Relaxed structures from a DFT study of gaseous CoH(CO); name: carbonylhydridocobalt

They can include metastable forms and fragments. An ion may have rearranged or come apart. Learned potentials proposed many of the starting structures.

The neutral form of CoH(CO) (1 C, 1 Co, 1 H and 1 O atoms, triplet), relaxed in ωB97X-D3(BJ):
4
pbc="F F F"
Co -0.568 -0.511 -0.261
H -1.686 -1.518 -0.777
C 0.729 0.655 0.335
O 1.525 1.374 0.703

The cation of CoH(CO) (1 C, 1 Co, 1 H and 1 O atoms, charge +1, quartet), relaxed in ωB97X-D3(BJ):
4
pbc="F F F"
Co -0.183 -0.661 -0.869
H -1.394 -1.594 -0.824
C 0.602 0.759 0.474
O 0.975 1.495 1.22

The anion of CoH(CO) (1 C, 1 Co, 1 H and 1 O atoms, charge -1, doublet), relaxed in ωB97X-D3(BJ):
4
pbc="F F F"
Co -0.512 -0.471 -0.235
H -1.658 -1.523 -0.758
C 0.675 0.619 0.308
O 1.495 1.375 0.685
